Relaxed structures from a DFT study of C on N's site in Si3N4 (P63/m)

They can include metastable forms, forms that only their symmetry keeps from distorting, and reference structures, such as a clean host or a free molecule. Many lattices were held, and may come from another functional. Learned potentials proposed many of the starting structures, and made any amorphous part.

A supercell with the defect (1 C, 47 N and 36 Si atoms, charge -1), relaxed in r2SCAN:
84
Lattice="3.8027 -6.5865 -5.8122 3.8027 6.5865 -5.8122 7.6055 0 5.8122" pbc="T T T"
N 10.047 -0.217 -9.467
N 6.527 2.228 -9.467
N 6.235 -1.969 -9.44
Si 5.399 -1.51 -7.989
Si 10.036 -1.131 -7.993
Si 7.38 2.683 -7.994
Si 7.824 -2.669 -6.539
N 6.238 -1.961 -6.539
N 10.049 -0.22 -6.518
Si 5.173 1.168 -6.536
Si 9.808 1.522 -6.541
N 6.525 2.226 -6.522
N 5.178 -4.617 -5.111
Si 3.596 -3.913 -5.08
N 3.806 -2.191 -5.088
N 8.631 -2.173 -5.085
N 11.417 -2.206 -5.068
Si 5.397 -1.514 -5.085
Si 13.002 -1.52 -5.081
Si 10.039 -1.16 -5.082
N 5.201 0.21 -5.088
N 12.826 0.201 -5.081
N 8.967 1.944 -5.057
Si 7.394 2.666 -5.095
N 4.818 4.422 -5.088
N 7.614 4.382 -5.098
Si 6.238 5.429 -5.093
N 7.627 -4.391 -3.672
Si 6.006 -5.061 -3.627
N 10.401 -4.419 -3.631
Si 7.814 -2.682 -3.635
N 6.244 -1.944 -3.641
N 10.006 -0.216 -3.622
Si 5.185 1.151 -3.628
Si 12.78 1.167 -3.637
Si 9.801 1.508 -3.623
N 3.807 2.202 -3.638
N 6.58 2.181 -3.63
N 11.388 2.193 -3.618
Si 4.022 3.921 -3.631
N 10.029 4.616 -3.632
C 5.167 -4.592 -2.178
Si 11.204 -3.914 -2.179
N 3.763 -2.165 -2.186
N 8.627 -2.185 -2.178
N 11.415 -2.196 -2.173
Si 5.375 -1.556 -2.182
Si 10.026 -1.165 -2.175
Si 2.401 -1.137 -2.183
N 5.211 0.195 -2.182
N 12.815 0.214 -2.179
N 8.965 1.957 -2.171
Si 7.388 2.678 -2.18
N 4.828 4.424 -2.18
N 7.607 4.39 -2.177
Si 9.195 5.07 -2.179
Si 8.992 -5.428 -0.72
N 7.627 -4.393 -0.683
N 10.401 -4.413 -0.731
Si 7.812 -2.684 -0.723
N 6.242 -1.951 -0.724
N 2.386 -0.198 -0.73
N 9.996 -0.21 -0.725
Si 5.182 1.148 -0.732
Si 2.211 1.525 -0.731
Si 9.806 1.514 -0.727
N 3.807 2.199 -0.743
N 6.582 2.177 -0.725
N 11.388 2.198 -0.728
Si 11.616 3.913 -0.725
N 10.029 4.616 -0.723
N 8.616 -2.165 0.73
Si 5.397 -1.522 0.722
Si 10.025 -1.157 0.73
N 5.22 0.203 0.723
N 8.978 1.97 0.723
Si 7.394 2.67 0.728
Si 7.81 -2.679 2.179
N 9.984 -0.193 2.172
Si 5.185 1.156 2.175
Si 9.82 1.529 2.173
N 8.602 -2.158 3.632
N 5.222 0.208 3.633
N 8.989 1.978 3.623

A supercell with the defect (1 C, 47 N and 36 Si atoms, charge -1), relaxed in HSE06:
84
Lattice="3.8027 -6.5865 -5.8122 3.8027 6.5865 -5.8122 7.6055 0 5.8122" pbc="T T T"
N 10.044 -0.215 -9.468
N 6.529 2.224 -9.467
N 6.235 -1.971 -9.441
Si 5.399 -1.512 -7.99
Si 10.035 -1.129 -7.994
Si 7.378 2.684 -7.995
Si 7.826 -2.67 -6.539
N 6.238 -1.963 -6.54
N 10.046 -0.217 -6.519
Si 5.171 1.166 -6.535
Si 9.809 1.526 -6.539
N 6.525 2.223 -6.524
N 5.179 -4.615 -5.111
Si 3.595 -3.913 -5.08
N 3.805 -2.191 -5.09
N 8.631 -2.173 -5.085
N 11.416 -2.206 -5.069
Si 5.397 -1.516 -5.086
Si 13.002 -1.522 -5.082
Si 10.039 -1.158 -5.083
N 5.201 0.209 -5.087
N 12.825 0.2 -5.08
N 8.969 1.949 -5.056
Si 7.393 2.666 -5.096
N 4.819 4.421 -5.087
N 7.613 4.383 -5.099
Si 6.238 5.43 -5.093
N 7.629 -4.391 -3.673
Si 6.008 -5.057 -3.628
N 10.4 -4.419 -3.632
Si 7.815 -2.682 -3.634
N 6.244 -1.946 -3.642
N 10.005 -0.215 -3.623
Si 5.185 1.149 -3.627
Si 12.779 1.165 -3.635
Si 9.801 1.51 -3.622
N 3.807 2.201 -3.637
N 6.579 2.18 -3.631
N 11.388 2.192 -3.616
Si 4.023 3.919 -3.631
N 10.029 4.616 -3.633
C 5.171 -4.582 -2.178
Si 11.203 -3.914 -2.179
N 3.76 -2.164 -2.187
N 8.627 -2.185 -2.177
N 11.414 -2.196 -2.175
Si 5.375 -1.561 -2.183
Si 10.027 -1.164 -2.175
Si 2.401 -1.135 -2.184
N 5.21 0.192 -2.181
N 12.814 0.213 -2.178
N 8.965 1.96 -2.17
Si 7.387 2.68 -2.181
N 4.829 4.423 -2.179
N 7.606 4.391 -2.177
Si 9.195 5.068 -2.18
Si 8.992 -5.429 -0.719
N 7.629 -4.393 -0.679
N 10.401 -4.414 -0.732
Si 7.813 -2.685 -0.722
N 6.242 -1.952 -0.725
N 2.385 -0.197 -0.73
N 9.996 -0.209 -0.726
Si 5.181 1.146 -0.732
Si 2.211 1.527 -0.731
Si 9.806 1.516 -0.726
N 3.807 2.199 -0.743
N 6.582 2.177 -0.726
N 11.389 2.197 -0.727
Si 11.617 3.912 -0.725
N 10.029 4.615 -0.725
N 8.617 -2.166 0.731
Si 5.397 -1.524 0.721
Si 10.026 -1.156 0.729
N 5.22 0.202 0.724
N 8.978 1.972 0.724
Si 7.392 2.671 0.727
Si 7.811 -2.68 2.18
N 9.984 -0.192 2.171
Si 5.185 1.155 2.175
Si 9.82 1.53 2.174
N 8.602 -2.158 3.633
N 5.221 0.208 3.635
N 8.988 1.978 3.623

A supercell with the defect (1 C, 47 N and 36 Si atoms, charge -1), relaxed in PBEsol:
84
Lattice="3.8027 -6.5865 -5.8122 3.8027 6.5865 -5.8122 7.6055 0 5.8122" pbc="T T T"
N 10.051 -0.201 -9.466
N 6.512 2.226 -9.466
N 6.244 -1.983 -9.44
Si 5.406 -1.527 -7.99
Si 10.045 -1.116 -7.993
Si 7.361 2.686 -7.993
Si 7.842 -2.673 -6.54
N 6.248 -1.973 -6.539
N 10.054 -0.202 -6.518
Si 5.162 1.154 -6.536
Si 9.804 1.54 -6.54
N 6.509 2.225 -6.523
N 5.17 -4.604 -5.111
Si 3.581 -3.911 -5.079
N 3.806 -2.191 -5.088
N 8.646 -2.17 -5.086
N 11.416 -2.206 -5.067
Si 5.404 -1.53 -5.086
Si 13.009 -1.537 -5.081
Si 10.049 -1.146 -5.081
N 5.196 0.196 -5.089
N 12.823 0.186 -5.08
N 8.958 1.954 -5.058
Si 7.378 2.667 -5.095
N 4.831 4.426 -5.088
N 7.613 4.382 -5.098
Si 6.247 5.442 -5.093
N 7.628 -4.39 -3.675
Si 6.002 -5.043 -3.629
N 10.387 -4.423 -3.63
Si 7.831 -2.683 -3.635
N 6.257 -1.95 -3.642
N 2.381 -0.178 -3.641
N 10.011 -0.203 -3.622
Si 5.176 1.135 -3.627
Si 12.769 1.152 -3.636
Si 9.794 1.522 -3.622
N 3.808 2.201 -3.639
N 6.565 2.179 -3.63
N 11.387 2.192 -3.617
Si 4.04 3.917 -3.631
N 10.038 4.604 -3.632
C 5.165 -4.561 -2.178
Si 11.188 -3.913 -2.179
N 3.757 -2.165 -2.186
N 8.642 -2.185 -2.178
N 11.415 -2.197 -2.173
Si 5.38 -1.583 -2.182
Si 10.037 -1.152 -2.174
Si 2.407 -1.121 -2.183
N 5.206 0.175 -2.182
N 12.811 0.199 -2.179
N 8.953 1.968 -2.171
Si 7.37 2.681 -2.18
N 4.843 4.428 -2.18
N 7.605 4.392 -2.176
Si 9.201 5.054 -2.179
Si 8.983 -5.442 -0.72
N 7.627 -4.393 -0.679
N 10.388 -4.417 -0.73
Si 7.829 -2.686 -0.723
N 6.254 -1.959 -0.723
N 2.389 -0.183 -0.728
N 10.001 -0.196 -0.725
Si 5.172 1.131 -0.734
Si 2.205 1.542 -0.732
Si 9.799 1.529 -0.728
N 3.808 2.198 -0.745
N 6.567 2.174 -0.725
N 11.388 2.197 -0.729
Si 11.632 3.91 -0.725
N 10.037 4.603 -0.723
N 8.631 -2.162 0.73
Si 5.404 -1.537 0.722
Si 10.035 -1.144 0.73
N 5.214 0.189 0.723
N 8.968 1.982 0.722
Si 7.376 2.672 0.728
Si 7.827 -2.683 2.179
Si 5.175 1.142 2.175
Si 9.814 1.545 2.172
N 8.613 -2.152 3.632
N 5.218 0.195 3.634
N 8.98 1.99 3.622

A supercell with the defect (1 C, 47 N and 36 Si atoms, charge -1), relaxed in RPBE:
84
Lattice="3.8027 -6.5865 -5.8122 3.8027 6.5865 -5.8122 7.6055 0 5.8122" pbc="T T T"
N 10.048 -0.202 -9.466
N 6.516 2.224 -9.465
N 6.245 -1.978 -9.44
Si 5.406 -1.524 -7.99
Si 10.043 -1.117 -7.993
Si 7.365 2.684 -7.993
Si 7.839 -2.671 -6.54
N 6.249 -1.968 -6.539
N 10.051 -0.204 -6.518
Si 5.165 1.155 -6.536
Si 9.802 1.537 -6.542
N 6.512 2.223 -6.524
N 5.169 -4.61 -5.11
Si 3.583 -3.913 -5.079
N 3.806 -2.191 -5.088
N 8.641 -2.167 -5.086
N 11.416 -2.206 -5.068
Si 5.404 -1.527 -5.086
Si 13.009 -1.534 -5.081
Si 10.046 -1.147 -5.082
N 5.201 0.198 -5.088
N 12.828 0.188 -5.08
N 8.956 1.948 -5.059
Si 7.38 2.666 -5.096
N 4.827 4.43 -5.088
N 7.613 4.382 -5.098
Si 6.244 5.441 -5.093
N 7.627 -4.391 -3.674
Si 6.001 -5.046 -3.627
N 10.391 -4.426 -3.63
Si 7.829 -2.682 -3.635
N 6.257 -1.946 -3.642
N 10.007 -0.205 -3.622
Si 5.178 1.137 -3.627
Si 12.772 1.154 -3.636
Si 9.794 1.519 -3.623
N 3.808 2.201 -3.639
N 6.568 2.177 -3.63
N 11.387 2.192 -3.617
Si 4.037 3.919 -3.631
N 10.038 4.608 -3.632
C 5.163 -4.57 -2.178
Si 11.19 -3.914 -2.178
N 3.758 -2.165 -2.186
N 8.638 -2.182 -2.178
N 11.415 -2.197 -2.173
Si 5.38 -1.578 -2.182
Si 10.034 -1.154 -2.175
Si 2.405 -1.123 -2.183
N 5.211 0.178 -2.182
N 12.816 0.201 -2.179
N 8.953 1.962 -2.172
Si 7.373 2.68 -2.18
N 4.838 4.432 -2.18
N 7.605 4.391 -2.176
Si 9.201 5.056 -2.179
Si 8.985 -5.441 -0.72
N 7.627 -4.394 -0.68
N 10.392 -4.42 -0.73
Si 7.827 -2.685 -0.723
N 6.254 -1.955 -0.723
N 2.385 -0.185 -0.729
N 9.997 -0.198 -0.725
Si 5.175 1.133 -0.734
Si 2.205 1.539 -0.732
Si 9.798 1.526 -0.728
N 3.808 2.199 -0.745
N 6.571 2.171 -0.725
N 11.388 2.197 -0.729
Si 11.63 3.911 -0.725
N 10.037 4.608 -0.724
N 8.626 -2.159 0.73
Si 5.403 -1.535 0.722
Si 10.033 -1.146 0.73
N 5.219 0.191 0.723
N 8.968 1.977 0.723
Si 7.379 2.671 0.728
Si 7.824 -2.681 2.179
N 9.983 -0.181 2.172
Si 5.177 1.144 2.175
Si 9.814 1.542 2.172
N 8.609 -2.149 3.632
N 5.223 0.197 3.634
N 8.98 1.985 3.622
